Relaxed point defects in MgCo2Al6O12 (I41/amd)

Each is one defect in a periodic cell, named by the atoms that it adds and removes. Nearby atoms may have rearranged, and its site needn't be the most stable one. Unless it was free, the lattice is the bulk crystal's, which may come from another functional.

One O vacancy (Al48Co16Mg8O95), relaxed in r2SCAN+rVV10+U:
167
Lattice="0 -11.4329 0 -11.4329 28.5822 0 2.8582 -14.2911 -12.127" pbc="T T T"
Al 0.003 -14.296 -12.125
Al -0.001 -11.436 -12.125
Al -5.718 -2.858 -12.122
Al -5.717 0.003 -12.121
O 1.259 -21.438 -12.009
O 1.264 -15.727 -12.008
O -1.266 -10.009 -12.006
O -4.454 -4.289 -12.007
O -1.261 -4.293 -12.01
O -6.977 1.431 -12.002
O -4.454 1.429 -12.001
O -6.977 7.144 -12.007
Co -2.859 -7.148 -11.124
Co -2.861 -1.422 -11.114
Co -8.57 4.287 -11.125
Co -8.575 10.012 -11.12
O 0.003 -16.998 -10.218
O 0.003 -14.449 -10.216
O -0.004 -11.278 -10.215
O -0.004 -8.73 -10.217
O -5.716 -3.009 -10.211
O -5.717 0.159 -10.213
O -5.715 2.712 -10.218
O -5.715 5.871 -10.216
Al 1.429 -15.725 -10.105
Al -1.429 -10.006 -10.102
Al 1.421 -10.001 -10.107
Al -4.293 -4.286 -10.104
Al -1.421 -4.288 -10.107
Al -7.127 1.436 -10.083
Al -4.306 1.435 -10.081
Al -7.139 7.147 -10.104
O -2.862 -8.741 -9.987
O -2.855 -5.549 -9.993
O -2.857 -3.023 -9.989
O -2.873 0.172 -9.975
O -8.577 5.886 -9.993
O -8.575 8.412 -9.99
O -8.56 11.604 -9.977
O -8.572 14.125 -9.989
Mg -0.008 -12.863 -9.096
Mg 0.008 -7.146 -9.095
Mg -5.716 -1.414 -9.085
Mg -5.716 4.286 -9.092
O 1.599 -15.72 -8.201
O -1.6 -10.003 -8.199
O 1.592 -9.998 -8.201
O -4.121 -4.288 -8.198
O -1.592 -4.284 -8.201
O -4.152 1.451 -8.163
O -7.312 7.145 -8.199
O -7.281 12.885 -8.165
Al -2.857 -8.572 -8.089
Al -2.848 -5.718 -8.089
Al -2.859 -2.846 -8.084
Al -2.879 0.007 -8.072
Al -8.585 5.715 -8.09
Al -8.573 8.588 -8.085
Al -8.554 11.44 -8.074
Al -8.576 14.294 -8.091
O 1.59 -18.571 -7.973
O 1.577 -12.858 -7.98
O -1.577 -7.142 -7.978
O -4.133 -1.428 -7.973
O -1.589 -1.423 -7.973
O -7.313 4.292 -7.99
O -4.12 4.292 -7.989
O -7.3 10.006 -7.973
Co -0.004 -10.001 -7.067
Co 0.005 -4.285 -7.068
Co -5.716 7.135 -7.065
Co -5.717 1.697 -6.867
O -2.858 -5.887 -6.185
O -2.862 -2.686 -6.183
O -2.857 -0.165 -6.176
O -2.837 3.026 -6.189
O -8.571 8.747 -6.183
O -8.575 11.268 -6.177
O -8.596 14.459 -6.191
O -8.574 16.979 -6.186
Al 1.419 -12.857 -6.069
Al -1.418 -7.141 -6.068
Al -4.296 -1.41 -6.07
Al -1.434 -1.427 -6.064
Al -7.162 4.265 -6.092
Al -4.271 4.265 -6.091
Al -9.999 10.006 -6.064
Al -7.137 10.023 -6.07
O -5.717 5.487 -5.973
O -5.716 8.746 -5.955
O -0.005 -14.122 -5.945
O -0.003 -11.597 -5.944
O 0.006 -8.405 -5.944
O 0.003 -5.88 -5.944
O -5.716 -0.127 -5.948
Co -2.85 -4.285 -5.07
Co -2.867 1.432 -5.064
Co -8.582 7.149 -5.071
Co -8.566 12.866 -5.065
O -1.275 -7.144 -4.154
O -4.444 -1.441 -4.156
O -1.274 -1.429 -4.151
O -6.979 4.233 -4.197
O -4.454 4.233 -4.197
O -6.989 9.992 -4.156
O -10.158 15.722 -4.155
O -10.158 21.438 -4.151
Al -5.717 5.684 -4.062
Al -5.716 8.567 -4.056
Al -0.003 -11.438 -4.042
Al -0.001 -8.567 -4.042
Al 0.004 -5.722 -4.041
Al 0.001 -2.851 -4.042
Al -5.717 2.819 -4.049
Al -5.717 11.41 -4.042
O -1.268 -10.002 -3.927
O -1.261 -4.288 -3.928
O -4.447 1.406 -3.911
O -6.977 7.118 -3.947
O -4.455 7.117 -3.947
O -6.986 12.839 -3.911
O -10.164 12.864 -3.927
O -10.171 18.579 -3.929
Mg -2.859 -1.432 -3.034
Mg -2.866 4.274 -3.044
Mg -8.573 10.004 -3.033
Mg -8.567 15.708 -3.045
O -5.717 5.855 -2.16
O -5.716 8.39 -2.152
O 0 -11.268 -2.138
O 0 -8.741 -2.138
O 0.001 -5.551 -2.138
O 0 -3.024 -2.137
O -5.717 2.684 -2.141
O -5.717 11.586 -2.13
Al -1.435 -4.291 -2.025
Al -4.283 1.418 -2.011
Al -1.435 1.428 -2.022
Al -7.151 7.132 -2.033
Al -4.282 7.13 -2.033
Al -9.997 12.863 -2.02
Al -7.152 12.853 -2.011
Al -9.996 18.576 -2.026
O -2.862 -3.022 -1.919
O -2.856 0.149 -1.906
O -2.862 2.699 -1.91
O -2.861 5.86 -1.921
O -8.577 11.584 -1.906
O -8.571 14.135 -1.91
O -8.571 17.294 -1.921
O -8.57 19.846 -1.92
Co 0 -7.146 -1.002
Co 0.006 -1.429 -1.001
Co -5.722 4.276 -0.998
Co -5.717 9.984 -1.006
O -1.598 -4.292 -0.123
O -4.121 1.425 -0.113
O -1.596 1.428 -0.118
O -7.308 7.14 -0.129
O -4.125 7.138 -0.129
O -7.313 12.862 -0.114
O -9.832 18.577 -0.125
O -9.837 24.297 -0.117
Al -2.86 -2.864 -0.004
Al -2.862 5.711 -0.003
Al -8.573 17.145 -0.001
Al -8.571 20.005 -0.003
